Relaxed structures: R-3m Sb2Te2Se(0001) on Pnma SrV2O6(100)

6 cells of Sb2Te2Se(0001) on 2 of SrV2O6(100), with [10-10] along [010]; the film is strained by +0.2% and −0.5% in the plane and +0.4% along its normal. The learned potential PET-MAD placed the film on the substrate, for up to three pairs of terminations. DFT then relaxed up to 6 Å on each side of the interface, with the rest of the substrate held and the rest of the film rigid, and the same atoms of each slab alone.

The interface (96 O, 36 Sb, 18 Se, 16 Sr, 36 Te and 32 V atoms), relaxed in r2SCAN+rVV10:
234
Lattice="7.2916 0 0 0 12.5364 0 0 0 64.8" pbc="T T F"
O 2.731 7.79 6.501
O 6.376 7.79 6.501
V 2.733 8.053 8.05
V 6.379 8.053 8.05
O 2.732 9.717 8.344
O 6.378 9.717 8.344
O 0.909 7.604 8.476
O 4.555 7.604 8.476
O 2.734 0.281 9.115
O 6.38 0.281 9.115
Sr 0.91 11.001 9.439
Sr 4.555 11.001 9.439
O 2.733 7.029 9.929
O 6.379 7.029 9.929
O 2.738 2.771 10.138
O 6.384 2.771 10.138
V 0.913 7.399 10.391
V 4.559 7.399 10.391
V 2.734 1.184 10.506
V 6.38 1.184 10.506
O 0.911 0.877 11.029
O 4.557 0.877 11.029
O 0.915 8.892 10.985
O 4.561 8.892 10.985
O 2.733 11.16 11.274
O 6.379 11.16 11.274
Sr 2.733 4.689 11.749
Sr 6.379 4.689 11.749
O 0.912 6.295 11.71
O 4.558 6.295 11.71
O 2.733 1.16 12.584
O 6.379 1.16 12.584
O 0.911 3.212 12.681
O 4.557 3.212 12.681
V 0.909 1.587 12.943
V 4.555 1.587 12.943
V 2.734 10.917 12.907
V 6.379 10.917 12.907
O 2.735 9.302 13.228
O 6.381 9.302 13.228
O 0.912 11.394 13.235
O 4.557 11.394 13.235
O 2.734 5.989 13.905
O 6.38 5.989 13.905
Sr 0.911 7.787 14.177
Sr 4.557 7.787 14.177
O 0.911 1.328 14.592
O 4.557 1.328 14.592
O 2.734 11.711 14.787
O 6.38 11.711 14.787
O 2.734 3.578 15.006
O 6.38 3.578 15.006
V 0.911 11.422 15.269
V 4.557 11.422 15.269
V 2.734 5.154 15.378
V 6.38 5.154 15.378
O 0.911 9.846 15.641
O 4.557 9.846 15.641
O 0.911 5.443 15.859
O 4.557 5.443 15.859
O 2.734 7.596 16.055
O 6.38 7.596 16.055
Sr 2.734 1.518 16.47
Sr 6.38 1.518 16.47
O 0.911 12.257 16.741
O 4.557 12.257 16.741
O 2.734 5.152 17.426
O 6.38 5.152 17.426
O 0.911 3.062 17.475
O 4.557 3.062 17.475
V 2.734 7.85 17.708
V 6.38 7.85 17.708
V 0.911 4.686 17.77
V 4.557 4.686 17.77
O 2.734 9.475 18.003
O 6.38 9.475 18.003
O 0.911 7.384 18.053
O 4.557 7.384 18.053
O 2.734 0.279 18.737
O 6.38 0.279 18.737
Sr 0.911 11.018 19.008
Sr 4.557 11.018 19.008
O 0.911 4.941 19.423
O 4.557 4.941 19.423
O 2.734 7.093 19.619
O 6.38 7.093 19.619
O 2.734 2.69 19.837
O 6.38 2.69 19.837
V 0.911 7.383 20.1
V 4.557 7.383 20.1
V 2.734 1.114 20.209
V 6.38 1.114 20.209
O 0.911 8.958 20.472
O 4.557 8.958 20.472
O 0.911 0.825 20.691
O 4.557 0.825 20.691
O 2.734 11.209 20.887
O 6.38 11.209 20.887
Sr 2.734 4.75 21.301
Sr 6.38 4.75 21.301
O 0.911 6.547 21.573
O 4.557 6.547 21.573
O 0.904 3.22 22.246
O 4.564 3.221 22.246
O 2.734 1.123 22.256
O 6.38 1.114 22.255
V 2.733 10.997 22.538
V 6.381 11 22.538
V 0.91 1.608 22.58
V 4.558 1.609 22.579
O 2.729 9.369 22.816
O 6.384 9.371 22.816
O 0.911 11.433 22.906
O 4.557 11.427 22.907
Sr 0.908 7.913 23.668
Sr 4.559 7.922 23.657
O 2.737 6.301 23.79
O 6.376 6.278 23.795
O 0.906 1.394 24.227
O 4.562 1.393 24.227
O 2.734 3.669 24.4
O 6.378 3.662 24.465
O 2.734 11.692 24.482
O 6.38 11.691 24.489
V 2.735 5.141 25.045
V 0.912 11.375 24.992
V 4.556 11.374 24.992
V 6.378 5.147 25.076
O 0.913 9.786 25.342
O 4.555 9.785 25.342
O 0.909 5.492 25.559
O 4.557 5.49 25.563
Sr 2.734 1.52 26.014
Sr 6.379 1.498 26.04
O 0.918 12.265 26.396
O 4.55 12.265 26.396
O 2.734 4.883 26.933
O 6.378 4.927 27.009
O 0.907 2.818 27.164
O 4.559 2.821 27.171
V 0.916 4.486 27.368
V 4.548 4.489 27.376
O 1.029 4.861 28.915
O 4.435 4.867 28.925
Te 6.385 1.024 30.882
Te 2.734 3.06 30.932
Te 2.737 7.245 30.91
Te 6.379 9.326 30.903
Te 2.741 11.443 30.88
Te 6.383 5.201 31.014
Sb 1.535 0.995 32.618
Sb 1.504 5.175 32.649
Sb 1.532 9.342 32.606
Sb 5.18 11.441 32.61
Sb 5.146 3.081 32.654
Sb 5.146 7.268 32.673
Se 3.937 0.972 34.437
Se 0.313 7.275 34.444
Se 3.935 9.39 34.445
Se 0.315 3.07 34.453
Se 3.98 5.17 34.474
Se 0.277 11.425 34.452
Sb 6.379 0.994 36.227
Sb 2.734 3.083 36.227
Sb 6.379 5.173 36.227
Sb 2.734 7.262 36.227
Sb 6.379 9.351 36.227
Sb 2.734 11.441 36.227
Te 1.511 0.993 37.965
Te 5.157 3.083 37.965
Te 1.511 5.172 37.965
Te 5.157 7.262 37.965
Te 1.511 9.351 37.965
Te 5.157 11.44 37.965
Te 3.956 0.992 41.103
Te 0.31 3.081 41.103
Te 3.956 5.171 41.103
Te 0.31 7.26 41.103
Te 3.956 9.349 41.103
Te 0.31 11.439 41.103
Sb 6.382 0.991 42.84
Sb 2.736 3.08 42.84
Sb 6.382 5.17 42.84
Sb 2.736 7.259 42.84
Sb 6.382 9.349 42.84
Sb 2.736 11.438 42.84
Se 1.518 0.993 44.625
Se 5.163 3.082 44.625
Se 1.518 5.172 44.625
Se 5.163 7.261 44.625
Se 1.518 9.35 44.625
Se 5.163 11.44 44.625
Sb 3.949 0.994 46.41
Sb 0.303 3.083 46.41
Sb 3.949 5.173 46.41
Sb 0.303 7.262 46.41
Sb 3.949 9.351 46.41
Sb 0.303 11.441 46.41
Te 6.372 0.993 48.148
Te 2.726 3.083 48.148
Te 6.372 5.172 48.148
Te 2.726 7.262 48.148
Te 6.372 9.351 48.148
Te 2.726 11.44 48.148
Te 1.525 0.992 51.287
Te 5.171 3.081 51.287
Te 1.525 5.171 51.287
Te 5.171 7.26 51.287
Te 1.525 9.349 51.287
Te 5.171 11.439 51.287
Sb 3.951 0.991 53.024
Sb 0.306 3.08 53.024
Sb 3.951 5.17 53.024
Sb 0.306 7.259 53.024
Sb 3.951 9.349 53.024
Sb 0.306 11.438 53.024
Se 6.38 0.995 54.819
Se 2.734 3.085 54.819
Se 6.38 5.174 54.819
Se 2.734 7.263 54.819
Se 6.38 9.353 54.819
Se 2.734 11.442 54.819
Sb 1.515 0.994 56.619
Sb 5.161 3.084 56.619
Sb 1.515 5.173 56.619
Sb 5.161 7.263 56.619
Sb 1.515 9.352 56.619
Sb 5.161 11.441 56.619
Te 3.938 0.993 58.345
Te 0.292 3.082 58.345
Te 3.938 5.171 58.345
Te 0.292 7.261 58.345
Te 3.938 9.35 58.345
Te 0.292 11.44 58.345

The strained slab of R-3m Sb2Te2Se(0001) alone (36 Sb, 18 Se and 36 Te atoms), relaxed in r2SCAN+rVV10:
90
Lattice="7.2916 0 0 0 12.5364 0 0 0 40.96" pbc="T T F"
Te 6.387 0.994 6.762
Te 2.741 3.083 6.762
Te 6.387 5.173 6.762
Te 2.741 7.262 6.762
Te 6.387 9.351 6.762
Te 2.741 11.441 6.762
Sb 1.518 0.998 8.488
Sb 5.164 3.087 8.488
Sb 1.518 5.176 8.488
Sb 5.164 7.266 8.488
Sb 1.518 9.355 8.488
Sb 5.164 11.445 8.488
Se 3.949 0.997 10.286
Se 0.303 3.086 10.286
Se 3.949 5.175 10.286
Se 0.303 7.265 10.286
Se 3.949 9.354 10.286
Se 0.303 11.444 10.286
Sb 6.372 0.997 12.08
Sb 2.727 3.086 12.08
Sb 6.372 5.176 12.08
Sb 2.727 7.265 12.08
Sb 6.372 9.355 12.08
Sb 2.727 11.444 12.08
Te 1.504 0.997 13.818
Te 5.15 3.086 13.818
Te 1.504 5.175 13.818
Te 5.15 7.265 13.818
Te 1.504 9.354 13.818
Te 5.15 11.444 13.818
Te 3.949 0.995 16.956
Te 0.303 3.084 16.956
Te 3.949 5.174 16.956
Te 0.303 7.263 16.956
Te 3.949 9.353 16.956
Te 0.303 11.442 16.956
Sb 6.375 0.994 18.693
Sb 2.729 3.084 18.693
Sb 6.375 5.173 18.693
Sb 2.729 7.262 18.693
Sb 6.375 9.352 18.693
Sb 2.729 11.441 18.693
Se 1.511 0.996 20.478
Se 5.156 3.085 20.478
Se 1.511 5.175 20.478
Se 5.156 7.264 20.478
Se 1.511 9.354 20.478
Se 5.156 11.443 20.478
Sb 3.942 0.997 22.264
Sb 0.296 3.086 22.264
Sb 3.942 5.176 22.264
Sb 0.296 7.265 22.264
Sb 3.942 9.355 22.264
Sb 0.296 11.444 22.264
Te 6.365 0.997 24.002
Te 2.719 3.086 24.002
Te 6.365 5.175 24.002
Te 2.719 7.265 24.002
Te 6.365 9.354 24.002
Te 2.719 11.444 24.002
Te 1.518 0.995 27.14
Te 5.164 3.084 27.14
Te 1.518 5.174 27.14
Te 5.164 7.263 27.14
Te 1.518 9.353 27.14
Te 5.164 11.442 27.14
Sb 3.945 0.994 28.877
Sb 0.299 3.084 28.877
Sb 3.945 5.173 28.877
Sb 0.299 7.262 28.877
Sb 3.945 9.352 28.877
Sb 0.299 11.441 28.877
Se 6.373 0.999 30.672
Se 2.727 3.088 30.672
Se 6.373 5.177 30.672
Se 2.727 7.267 30.672
Se 6.373 9.356 30.672
Se 2.727 11.445 30.672
Sb 1.508 0.998 32.472
Sb 5.154 3.087 32.472
Sb 1.508 5.176 32.472
Sb 5.154 7.266 32.472
Sb 1.508 9.355 32.472
Sb 5.154 11.445 32.472
Te 3.931 0.996 34.198
Te 0.285 3.085 34.198
Te 3.931 5.175 34.198
Te 0.285 7.264 34.198
Te 3.931 9.354 34.198
Te 0.285 11.443 34.198
